Relaxed structures from a DFT study of S substituting for Al at the Σ5 (310)[001] symmetric tilt grain boundary in CsCl-type RhAl

They can include metastable forms and reference structures, such as a clean host or a free molecule. Learned potentials proposed many of the starting structures, and made any amorphous part.

A periodic cell (Al77Rh78S), relaxed in r2SCAN with the first 24 atoms held:
156
Lattice="8.9356 0 0 0 9.419 0 0 0 25.4271" pbc="T T T"
Rh 0 4.357 0
Rh 2.979 4.357 0
Rh 5.957 4.357 0
Al 1.489 8.92 0
Al 4.468 8.92 0
Al 7.446 8.92 0
Rh 0 1.324 1.293
Rh 2.979 1.324 1.293
Rh 5.957 1.324 1.293
Al 1.489 6.071 1.302
Al 4.468 6.071 1.302
Al 7.446 6.071 1.302
Al 1.489 3.238 1.938
Al 4.468 3.238 1.938
Al 7.446 3.238 1.938
Al 1.489 3.238 23.49
Al 4.468 3.238 23.49
Al 7.446 3.238 23.49
Rh 0 1.324 24.134
Rh 2.979 1.324 24.134
Rh 5.957 1.324 24.134
Al 1.489 6.071 24.125
Al 4.468 6.071 24.125
Al 7.446 6.071 24.125
Rh 0 7.956 2.083
Rh 2.979 7.956 2.083
Rh 5.957 7.955 2.08
Al 1.489 0.434 3.057
Al 4.467 0.434 3.057
Al 7.446 0.434 3.056
Rh 2.978 5.094 3.058
Rh 5.957 5.093 3.06
Rh 8.935 5.094 3.059
Rh 2.979 2.334 4.021
Rh 5.956 2.334 4.022
Rh 8.934 2.334 4.021
Al 1.489 7.04 3.976
Al 4.469 7.039 3.976
Al 7.444 7.039 3.976
Al 1.489 4.182 4.945
Al 4.469 4.184 4.949
Al 7.444 4.184 4.949
Rh 2.979 8.91 4.962
Rh 5.956 8.91 4.958
Rh 8.934 8.91 4.962
Al 1.488 1.383 5.867
Al 4.47 1.388 5.874
Al 7.442 1.388 5.874
Rh 2.978 6.081 5.869
Rh 5.957 6.08 5.874
Rh 8.935 6.08 5.869
Rh 2.981 3.268 6.845
Rh 8.932 3.267 6.844
Al 1.489 7.958 6.845
Al 4.469 7.957 6.845
Al 7.444 7.957 6.845
Rh 5.956 3.274 6.856
Rh 2.984 0.435 7.763
Rh 5.956 0.443 7.762
Rh 8.929 0.434 7.763
Al 1.488 5.165 7.774
Al 4.448 5.162 7.793
Al 7.465 5.162 7.794
Al 1.489 2.292 8.665
Al 4.472 2.324 8.742
Al 7.44 2.324 8.742
Rh 0.001 7.012 8.71
Rh 2.975 7.013 8.71
Rh 5.956 7.024 8.703
Rh 0.055 4.213 9.708
Rh 2.921 4.215 9.708
Rh 5.956 4.279 9.659
Al 1.488 8.914 9.659
Al 4.472 8.93 9.664
Al 7.439 8.93 9.664
Rh 0.012 1.437 10.62
Rh 2.962 1.438 10.62
Rh 5.955 1.42 10.636
Al 1.489 6.148 10.822
Al 4.456 6.14 10.768
Al 7.458 6.139 10.768
S 1.486 3.098 11.409
Al 4.507 3.354 11.443
Al 7.4 3.35 11.443
Rh 2.987 8.066 11.428
Rh 5.956 8.061 11.439
Rh 8.926 8.066 11.428
Al 4.455 0.524 12.709
Al 7.461 0.524 12.709
Rh 5.959 5.119 12.731
Al 1.49 0.413 12.762
Rh 3.05 5.366 12.87
Rh 8.869 5.368 12.871
Al 1.493 3.464 13.777
Al 4.451 3.436 14.015
Al 7.467 3.436 14.014
Rh 2.994 8.137 14.022
Rh 5.959 8.147 14.004
Rh 8.924 8.136 14.021
Rh 0.018 1.53 14.735
Rh 2.966 1.53 14.736
Al 1.492 6.236 14.728
Al 4.494 6.236 14.725
Al 7.424 6.236 14.726
Rh 5.959 1.513 14.78
Rh 0.023 4.338 15.768
Rh 2.959 4.338 15.769
Rh 5.959 4.346 15.78
Al 1.491 9.034 15.761
Al 4.468 9.041 15.764
Al 7.45 9.041 15.764
Al 1.491 2.405 16.646
Al 4.46 2.397 16.667
Al 7.457 2.397 16.667
Rh 0.001 7.115 16.747
Rh 2.981 7.116 16.747
Rh 5.959 7.114 16.745
Rh 0.004 0.526 17.658
Rh 2.977 0.526 17.658
Rh 5.958 0.522 17.668
Al 1.49 5.248 17.663
Al 4.46 5.244 17.655
Al 7.457 5.244 17.655
Rh 0.004 3.335 18.568
Rh 2.978 3.335 18.568
Rh 5.958 3.336 18.567
Al 1.49 8.037 18.593
Al 4.468 8.038 18.594
Al 7.449 8.038 18.594
Al 1.49 1.449 19.548
Al 4.468 1.449 19.549
Al 7.447 1.449 19.549
Rh 0 6.141 19.569
Rh 2.979 6.141 19.569
Rh 5.957 6.141 19.565
Al 1.49 4.227 20.475
Al 4.468 4.227 20.472
Al 7.447 4.227 20.472
Rh 0.001 8.961 20.471
Rh 2.979 8.961 20.47
Rh 5.958 8.96 20.472
Rh 0 2.371 21.404
Rh 2.979 2.37 21.404
Rh 5.957 2.371 21.404
Al 1.49 7.075 21.459
Al 4.469 7.075 21.458
Al 7.446 7.075 21.458
Al 1.49 0.461 22.367
Al 4.468 0.46 22.368
Al 7.446 0.46 22.368
Rh -0.001 5.115 22.368
Rh 2.979 5.115 22.368
Rh 5.957 5.115 22.367
Rh 2.978 7.969 23.35
Rh 0 7.969 23.35
Rh 5.957 7.969 23.351

A periodic cell (Al77Rh78S), relaxed in r2SCAN with the first 24 atoms held:
156
Lattice="8.9356 0 0 0 9.419 0 0 0 25.4271" pbc="T T T"
Rh 0 4.357 0
Rh 2.979 4.357 0
Rh 5.957 4.357 0
Al 1.489 8.92 0
Al 4.468 8.92 0
Al 7.446 8.92 0
Rh 0 1.324 1.293
Rh 2.979 1.324 1.293
Rh 5.957 1.324 1.293
Al 1.489 6.071 1.302
Al 4.468 6.071 1.302
Al 7.446 6.071 1.302
Al 1.489 3.238 1.938
Al 4.468 3.238 1.938
Al 7.446 3.238 1.938
Al 1.489 3.238 23.49
Al 4.468 3.238 23.49
Al 7.446 3.238 23.49
Rh 0 1.324 24.134
Rh 2.979 1.324 24.134
Rh 5.957 1.324 24.134
Al 1.489 6.071 24.125
Al 4.468 6.071 24.125
Al 7.446 6.071 24.125
Rh 0 7.967 2.071
Rh 2.98 7.967 2.071
Rh 5.958 7.967 2.072
Rh 0 5.115 3.049
Rh 2.979 5.115 3.049
Al 1.489 0.456 3.053
Al 4.468 0.456 3.055
Al 7.446 0.456 3.055
Rh 5.957 5.115 3.051
Rh 2.979 2.372 4.008
Rh 5.957 2.372 4.01
Rh 8.934 2.371 4.008
Al 1.489 7.076 3.961
Al 4.467 7.076 3.965
Al 7.447 7.075 3.965
Al 1.489 4.229 4.941
Al 4.467 4.229 4.941
Al 7.446 4.229 4.941
Rh 0 8.957 4.943
Rh 2.977 8.957 4.943
Rh 5.957 8.956 4.947
Rh 0.004 6.136 5.843
Rh 2.974 6.136 5.843
Rh 5.957 6.138 5.846
Al 1.489 1.45 5.854
Al 4.467 1.451 5.856
Al 7.445 1.451 5.856
Rh 0.002 3.341 6.83
Rh 2.975 3.341 6.83
Rh 5.957 3.338 6.84
Al 1.488 8.025 6.83
Al 4.458 8.023 6.831
Al 7.455 8.023 6.831
Rh 2.98 0.534 7.722
Rh 5.956 0.523 7.731
Rh 8.932 0.534 7.723
Al 4.459 5.246 7.752
Al 7.454 5.246 7.752
Al 1.488 5.264 7.8
Al 1.489 2.409 8.723
Al 4.46 2.41 8.729
Al 7.453 2.41 8.729
Rh 2.994 7.118 8.668
Rh 5.956 7.092 8.667
Rh 8.918 7.119 8.668
Rh 2.999 4.335 9.63
Rh 5.956 4.341 9.64
Rh 8.913 4.335 9.63
Al 1.488 9.016 9.568
Al 4.488 9.016 9.6
Al 7.424 9.015 9.601
Rh 2.981 1.485 10.605
Rh 5.956 1.485 10.623
Rh 8.931 1.485 10.604
Al 4.444 6.194 10.714
Al 7.468 6.194 10.715
Al 1.488 3.394 11.345
Al 4.464 3.37 11.39
Al 7.448 3.369 11.391
Rh 5.955 8.102 11.386
Rh 0.018 8.172 11.361
Rh 2.959 8.173 11.36
S 1.489 6.814 12.488
Al 4.445 0.437 12.691
Al 7.468 0.437 12.69
Al 1.489 0.624 12.681
Rh 5.957 5.071 12.726
Rh 2.983 4.941 12.77
Rh 8.931 4.941 12.77
Al 1.49 3.253 14.021
Al 4.486 3.278 14.011
Al 7.431 3.278 14.012
Rh 0.043 7.988 14.024
Rh 2.938 7.988 14.023
Rh 5.959 8.029 14.005
Al 4.497 6.114 14.71
Al 7.419 6.113 14.711
Rh 2.986 1.376 14.796
Rh 5.959 1.395 14.788
Rh 8.931 1.375 14.796
Al 1.49 6.069 14.912
Rh 2.986 4.237 15.793
Rh 5.958 4.243 15.792
Rh 8.93 4.237 15.794
Al 1.491 8.938 15.805
Al 4.483 8.916 15.783
Al 7.433 8.917 15.784
Al 1.49 2.297 16.698
Al 4.474 2.295 16.696
Al 7.441 2.295 16.696
Rh 2.989 7.023 16.763
Rh 5.958 7.014 16.76
Rh 8.926 7.024 16.763
Rh 2.983 0.435 17.685
Rh 5.957 0.433 17.683
Rh 8.933 0.435 17.685
Al 1.49 5.154 17.696
Al 4.471 5.159 17.682
Al 7.444 5.159 17.682
Rh 2.981 3.26 18.584
Rh 5.958 3.26 18.588
Rh 8.935 3.259 18.585
Al 1.49 7.964 18.614
Al 4.474 7.964 18.619
Al 7.441 7.964 18.619
Al 1.49 1.385 19.567
Al 4.469 1.385 19.569
Al 7.445 1.385 19.569
Rh -0.001 6.081 19.577
Rh 2.979 6.081 19.577
Rh 5.957 6.077 19.583
Al 1.489 4.176 20.489
Al 4.467 4.176 20.49
Al 7.447 4.176 20.49
Rh 0 8.91 20.485
Rh 2.978 8.91 20.485
Rh 5.957 8.91 20.488
Rh 0 2.332 21.411
Rh 2.978 2.332 21.411
Rh 5.957 2.332 21.413
Al 1.489 7.039 21.466
Al 4.468 7.039 21.468
Al 7.446 7.039 21.468
Al 1.489 0.434 22.381
Al 4.467 0.434 22.381
Al 7.447 0.434 22.382
Rh 0 5.092 22.374
Rh 2.978 5.092 22.374
Rh 5.957 5.09 22.377
Rh 2.977 7.954 23.353
Rh 5.956 7.955 23.355
Rh 8.934 7.954 23.354

A periodic cell (Al77Rh78S), relaxed in r2SCAN with the first 24 atoms held:
156
Lattice="8.9356 0 0 0 9.419 0 0 0 25.4271" pbc="T T T"
Rh 0 4.357 0
Rh 2.979 4.357 0
Rh 5.957 4.357 0
Al 1.489 8.92 0
Al 4.468 8.92 0
Al 7.446 8.92 0
Rh 0 1.324 1.293
Rh 2.979 1.324 1.293
Rh 5.957 1.324 1.293
Al 1.489 6.071 1.302
Al 4.468 6.071 1.302
Al 7.446 6.071 1.302
Al 1.489 3.238 1.938
Al 4.468 3.238 1.938
Al 7.446 3.238 1.938
Al 1.489 3.238 23.49
Al 4.468 3.238 23.49
Al 7.446 3.238 23.49
Rh 0 1.324 24.134
Rh 2.979 1.324 24.134
Rh 5.957 1.324 24.134
Al 1.489 6.071 24.125
Al 4.468 6.071 24.125
Al 7.446 6.071 24.125
Rh 0 7.96 2.072
Rh 2.979 7.961 2.072
Rh 5.957 7.96 2.072
Al 1.489 0.445 3.05
Al 4.468 0.445 3.051
Al 7.446 0.445 3.05
Rh 0 5.104 3.055
Rh 2.978 5.104 3.055
Rh 5.957 5.103 3.053
Rh 0 2.354 4.014
Rh 2.978 2.354 4.013
Rh 5.957 2.353 4.015
Al 1.489 7.058 3.964
Al 4.467 7.058 3.963
Al 7.446 7.058 3.963
Al 1.489 4.204 4.944
Al 4.467 4.204 4.943
Al 7.446 4.204 4.943
Rh 2.979 8.932 4.938
Rh 5.957 8.933 4.943
Rh 8.934 8.932 4.939
Al 1.489 1.417 5.858
Al 4.468 1.418 5.858
Al 7.444 1.419 5.858
Rh -0.001 6.111 5.854
Rh 2.978 6.111 5.854
Rh 5.957 6.109 5.85
Rh 2.978 3.306 6.844
Rh 5.956 3.304 6.847
Rh 8.934 3.306 6.844
Al 1.488 7.992 6.825
Al 4.468 7.991 6.826
Al 7.445 7.991 6.826
Rh 2.983 0.475 7.716
Rh 5.956 0.478 7.734
Rh 8.93 0.475 7.717
Al 1.488 5.211 7.761
Al 4.468 5.207 7.761
Al 7.444 5.207 7.761
Al 1.488 2.362 8.72
Al 4.47 2.358 8.727
Al 7.443 2.358 8.728
Rh 2.984 7.06 8.686
Rh 5.956 7.056 8.681
Rh 8.928 7.06 8.685
Al 1.488 8.995 9.573
Al 4.48 8.971 9.625
Al 7.432 8.97 9.626
Rh 2.979 4.316 9.651
Rh 5.956 4.307 9.657
Rh 8.933 4.316 9.651
Rh 3.014 1.469 10.538
Rh 8.897 1.469 10.539
Rh 5.955 1.44 10.614
Al 1.488 6.132 10.766
Al 4.465 6.153 10.798
Al 7.448 6.154 10.799
Al 1.489 3.296 11.401
Al 4.461 3.312 11.41
Al 7.45 3.312 11.41
Rh 0.02 8.103 11.361
Rh 2.958 8.103 11.36
Rh 5.956 8.081 11.403
Al 4.501 0.49 12.715
Al 7.413 0.489 12.713
Rh 0.007 4.999 12.717
Rh 2.972 5.001 12.717
Rh 5.957 5.027 12.717
S 1.49 9.336 12.715
Al 1.492 3.296 14.03
Al 4.464 3.31 14.021
Al 7.454 3.31 14.021
Rh 5.96 8.077 14.023
Rh 0.021 8.098 14.066
Rh 2.961 8.1 14.065
Al 4.468 6.152 14.634
Al 7.45 6.151 14.635
Al 1.491 6.131 14.666
Rh 5.96 1.437 14.814
Rh 3.018 1.466 14.89
Rh 8.903 1.465 14.889
Rh 0 4.312 15.779
Rh 2.982 4.313 15.779
Rh 5.959 4.303 15.773
Al 4.484 8.966 15.801
Al 7.435 8.966 15.802
Al 1.491 8.99 15.853
Al 1.491 2.359 16.71
Al 4.472 2.355 16.702
Al 7.446 2.355 16.701
Rh 2.987 7.059 16.743
Rh 5.959 7.055 16.747
Rh 8.931 7.058 16.744
Rh 2.985 0.473 17.711
Rh 5.958 0.476 17.693
Rh 8.932 0.473 17.711
Al 1.49 5.209 17.668
Al 4.471 5.205 17.668
Al 7.446 5.205 17.668
Rh 0.001 3.303 18.584
Rh 2.981 3.304 18.584
Rh 5.959 3.302 18.581
Al 1.49 7.99 18.603
Al 4.47 7.989 18.602
Al 7.447 7.989 18.603
Al 1.49 1.416 19.57
Al 4.47 1.417 19.57
Al 7.446 1.417 19.57
Rh 0 6.109 19.575
Rh 2.979 6.109 19.574
Rh 5.958 6.107 19.578
Al 1.49 4.203 20.484
Al 4.468 4.203 20.485
Al 7.447 4.203 20.485
Rh 0 8.93 20.489
Rh 2.98 8.93 20.489
Rh 5.957 8.931 20.485
Rh 0 2.353 21.414
Rh 2.978 2.352 21.414
Rh 5.957 2.352 21.413
Al 1.49 7.056 21.464
Al 4.468 7.056 21.465
Al 7.447 7.056 21.465
Al 1.489 0.445 22.377
Al 4.468 0.445 22.377
Al 7.446 0.445 22.376
Rh 0 5.104 22.373
Rh 2.978 5.104 22.373
Rh 5.957 5.103 22.375
Rh -0.001 7.961 23.356
Rh 2.978 7.96 23.356
Rh 5.957 7.96 23.355

A periodic cell (Al77Rh78S), relaxed in r2SCAN with the first 24 atoms held:
156
Lattice="8.9356 0 0 0 9.419 0 0 0 25.4271" pbc="T T T"
Rh 0 4.357 0
Rh 2.979 4.357 0
Rh 5.957 4.357 0
Al 1.489 8.92 0
Al 4.468 8.92 0
Al 7.446 8.92 0
Rh 0 1.324 1.293
Rh 2.979 1.324 1.293
Rh 5.957 1.324 1.293
Al 1.489 6.071 1.302
Al 4.468 6.071 1.302
Al 7.446 6.071 1.302
Al 1.489 3.238 1.938
Al 4.468 3.238 1.938
Al 7.446 3.238 1.938
Al 1.489 3.238 23.49
Al 4.468 3.238 23.49
Al 7.446 3.238 23.49
Rh 0 1.324 24.134
Rh 2.979 1.324 24.134
Rh 5.957 1.324 24.134
Al 1.489 6.071 24.125
Al 4.468 6.071 24.125
Al 7.446 6.071 24.125
Rh 2.98 7.963 2.07
Rh 5.957 7.963 2.076
Rh 8.935 7.962 2.07
Al 1.489 0.451 3.051
Al 4.47 0.453 3.054
Al 7.444 0.453 3.054
Rh -0.001 5.109 3.062
Rh 2.978 5.109 3.062
Rh 5.957 5.106 3.058
Rh -0.001 2.359 4.021
Rh 2.978 2.359 4.021
Rh 5.957 2.357 4.026
Al 1.489 7.061 3.963
Al 4.469 7.062 3.967
Al 7.445 7.062 3.967
Rh 2.98 8.94 4.935
Rh 8.933 8.939 4.936
Al 1.489 4.214 4.952
Al 4.468 4.209 4.952
Al 7.445 4.209 4.952
Rh 5.956 8.941 4.952
Al 1.488 1.429 5.867
Al 4.457 1.423 5.879
Al 7.455 1.423 5.879
Rh 2.981 6.125 5.869
Rh 5.957 6.117 5.862
Rh 8.932 6.125 5.87
Al 1.489 8.025 6.783
Al 4.47 8.013 6.831
Al 7.442 8.013 6.831
Rh 0 3.322 6.857
Rh 2.977 3.322 6.857
Rh 5.956 3.31 6.859
Rh 2.99 0.513 7.728
Rh 5.956 0.491 7.747
Rh 8.922 0.514 7.728
Al 1.488 5.214 7.77
Al 4.467 5.213 7.772
Al 7.445 5.213 7.773
Al 4.465 2.366 8.749
Al 7.446 2.367 8.749
Rh 0.012 7.111 8.687
Rh 2.964 7.111 8.687
Rh 5.955 7.062 8.691
Al 1.488 2.37 8.75
Al 4.516 9.004 9.637
Al 7.394 9.004 9.637
Rh 0.001 4.333 9.669
Rh 2.975 4.334 9.668
Rh 5.956 4.314 9.671
S 1.486 8.659 9.776
Rh 5.955 1.455 10.65
Rh 2.989 1.472 10.651
Rh 8.922 1.473 10.652
Al 4.471 6.162 10.813
Al 7.44 6.161 10.813
Al 1.488 6.083 10.896
Al 1.488 3.322 11.422
Al 4.455 3.329 11.419
Al 7.455 3.329 11.419
Rh 0.001 8.114 11.373
Rh 2.973 8.114 11.372
Rh 5.955 8.083 11.421
Al 4.471 0.48 12.731
Al 7.443 0.481 12.731
Rh 5.957 5.03 12.738
Al 1.49 0.518 12.781
Rh 2.982 5.014 12.754
Rh 8.931 5.013 12.755
Al 1.491 3.315 14.032
Al 4.476 3.312 14.031
Al 7.442 3.312 14.031
Rh 2.988 8.057 13.995
Rh 5.96 8.064 14.014
Rh 8.931 8.057 13.995
Al 1.491 6.153 14.661
Al 4.471 6.152 14.668
Al 7.446 6.152 14.668
Rh 0.001 1.429 14.806
Rh 2.984 1.429 14.806
Rh 5.96 1.427 14.806
Rh 0 4.287 15.783
Rh 2.982 4.287 15.783
Rh 5.959 4.287 15.785
Al 1.491 8.941 15.764
Al 4.467 8.94 15.772
Al 7.451 8.94 15.772
Al 1.491 2.338 16.695
Al 4.471 2.336 16.697
Al 7.446 2.336 16.697
Rh 0.004 7.044 16.736
Rh 2.979 7.044 16.736
Rh 5.959 7.043 16.744
Rh 0.002 0.461 17.671
Rh 2.979 0.461 17.671
Rh 5.958 0.461 17.674
Al 1.49 5.193 17.669
Al 4.469 5.195 17.67
Al 7.448 5.195 17.67
Rh 0.001 3.288 18.579
Rh 2.98 3.288 18.579
Rh 5.958 3.288 18.58
Al 1.49 7.983 18.591
Al 4.468 7.983 18.593
Al 7.448 7.983 18.593
Al 1.49 1.405 19.556
Al 4.468 1.404 19.556
Al 7.447 1.404 19.556
Rh 0.001 6.101 19.571
Rh 2.979 6.101 19.571
Rh 5.958 6.1 19.573
Al 1.49 4.194 20.483
Al 4.468 4.194 20.483
Al 7.447 4.194 20.483
Rh 0.001 8.925 20.474
Rh 2.979 8.925 20.474
Rh 5.958 8.924 20.476
Rh 0 2.344 21.407
Rh 2.978 2.344 21.407
Rh 5.957 2.344 21.407
Al 1.49 7.052 21.46
Al 4.468 7.052 21.46
Al 7.447 7.052 21.46
Al 1.489 0.443 22.372
Al 4.468 0.443 22.372
Al 7.447 0.443 22.372
Rh 0 5.1 22.371
Rh 2.978 5.1 22.371
Rh 5.957 5.099 22.372
Rh 8.935 7.96 23.349
Rh 2.978 7.96 23.35
Rh 5.956 7.96 23.351

A periodic cell (Al77Rh78S), relaxed in r2SCAN with the first 24 atoms held:
156
Lattice="8.9356 0 0 0 9.419 0 0 0 25.4271" pbc="T T T"
Rh 0 4.357 0
Rh 2.979 4.357 0
Rh 5.957 4.357 0
Al 1.489 8.92 0
Al 4.468 8.92 0
Al 7.446 8.92 0
Rh 0 1.324 1.293
Rh 2.979 1.324 1.293
Rh 5.957 1.324 1.293
Al 1.489 6.071 1.302
Al 4.468 6.071 1.302
Al 7.446 6.071 1.302
Al 1.489 3.238 1.938
Al 4.468 3.238 1.938
Al 7.446 3.238 1.938
Al 1.489 3.238 23.49
Al 4.468 3.238 23.49
Al 7.446 3.238 23.49
Rh 0 1.324 24.134
Rh 2.979 1.324 24.134
Rh 5.957 1.324 24.134
Al 1.489 6.071 24.125
Al 4.468 6.071 24.125
Al 7.446 6.071 24.125
Rh 2.973 7.959 2.076
Rh 5.953 7.958 2.078
Rh 8.929 7.96 2.084
Al 1.483 0.442 3.058
Al 4.462 0.44 3.058
Al 7.44 0.442 3.059
Rh 2.973 5.097 3.055
Rh 5.951 5.097 3.058
Rh 8.929 5.098 3.055
Rh 2.969 2.342 4.018
Rh 5.946 2.342 4.022
Rh 8.924 2.341 4.013
Al 1.479 7.05 3.972
Al 4.459 7.048 3.973
Al 7.434 7.048 3.976
Al 1.475 4.19 4.947
Al 4.454 4.192 4.952
Al 7.434 4.19 4.954
Rh 2.966 8.922 4.952
Rh 5.945 8.922 4.956
Rh 8.922 8.926 4.964
Al 1.472 1.402 5.878
Al 4.452 1.402 5.878
Al 7.43 1.402 5.881
Rh 2.961 6.095 5.856
Rh 5.94 6.093 5.865
Rh 8.92 6.096 5.858
Rh 2.956 3.28 6.843
Rh 8.921 3.273 6.829
Al 1.47 7.983 6.838
Al 4.447 7.981 6.84
Al 7.431 7.981 6.845
Rh 5.933 3.284 6.853
Rh 2.954 0.464 7.751
Rh 5.93 0.46 7.764
Rh 8.915 0.464 7.773
Al 1.463 5.18 7.769
Al 4.417 5.179 7.779
Al 7.443 5.175 7.779
Al 7.417 2.339 8.734
Rh 2.951 7.045 8.681
Rh 5.933 7.038 8.684
Rh 8.917 7.039 8.686
Al 4.427 2.327 8.761
Al 1.486 2.363 8.789
Rh 5.905 4.278 9.632
Rh 8.898 4.257 9.624
Rh 2.929 4.27 9.652
Al 1.483 8.921 9.656
Al 7.411 8.936 9.663
Al 4.429 8.96 9.667
Rh 2.966 1.377 10.64
Rh 8.918 1.389 10.555
Rh 5.93 1.432 10.665
Al 4.447 6.116 10.706
Al 7.454 6.125 10.729
Al 1.472 6.045 10.782
Al 4.346 3.355 11.412
Al 7.324 3.403 11.372
Rh 2.973 7.998 11.416
Rh 5.915 8.02 11.414
Rh 8.922 8.027 11.399
S 0.213 2.459 12.546
Al 1.563 0.26 12.696
Al 7.376 0.303 12.676
Al 4.454 0.498 12.69
Rh 5.995 5.112 12.713
Rh 3.085 5.283 12.775
Rh 0.006 5.446 12.836
Al 1.689 3.568 13.842
Al 4.513 3.397 14.004
Al 7.436 3.461 14.017
Rh 0.015 8.095 14.024
Rh 3.035 8.083 14.019
Rh 5.959 8.084 14.013
Rh 2.998 1.494 14.74
Al 1.528 6.215 14.729
Al 4.51 6.182 14.708
Al 7.452 6.201 14.728
Rh 0.033 1.477 14.755
Rh 5.992 1.48 14.757
Rh 0.051 4.311 15.762
Rh 3.017 4.324 15.79
Rh 5.978 4.323 15.801
Al 1.522 9 15.753
Al 4.494 9.013 15.77
Al 7.466 9.003 15.758
Al 1.519 2.388 16.642
Al 4.488 2.362 16.666
Al 7.473 2.38 16.663
Rh 0.025 7.092 16.75
Rh 3.005 7.091 16.749
Rh 5.981 7.088 16.748
Rh 0.023 0.514 17.634
Rh 2.998 0.505 17.659
Rh 5.978 0.503 17.664
Al 1.509 5.229 17.668
Al 4.489 5.233 17.678
Al 7.482 5.226 17.663
Rh 0.022 3.32 18.57
Rh 2.997 3.317 18.569
Rh 5.977 3.317 18.572
Al 1.508 8.023 18.59
Al 4.487 8.023 18.597
Al 7.466 8.023 18.591
Al 1.505 1.436 19.544
Al 4.483 1.434 19.55
Al 7.463 1.436 19.545
Rh 0.016 6.13 19.573
Rh 2.993 6.129 19.573
Rh 5.975 6.128 19.571
Al 1.502 4.215 20.476
Al 4.481 4.215 20.475
Al 7.459 4.215 20.475
Rh 2.99 8.95 20.472
Rh 5.971 8.95 20.473
Rh 0.013 8.955 20.459
Rh 0.01 2.362 21.403
Rh 2.989 2.362 21.404
Rh 5.967 2.362 21.405
Al 1.498 7.069 21.459
Al 4.479 7.068 21.461
Al 7.456 7.069 21.459
Al 1.495 0.457 22.367
Al 4.474 0.455 22.369
Al 7.453 0.457 22.368
Rh 0.005 5.11 22.369
Rh 2.984 5.11 22.369
Rh 5.963 5.109 22.369
Rh 0.005 7.968 23.345
Rh 2.982 7.966 23.35
Rh 5.963 7.967 23.351
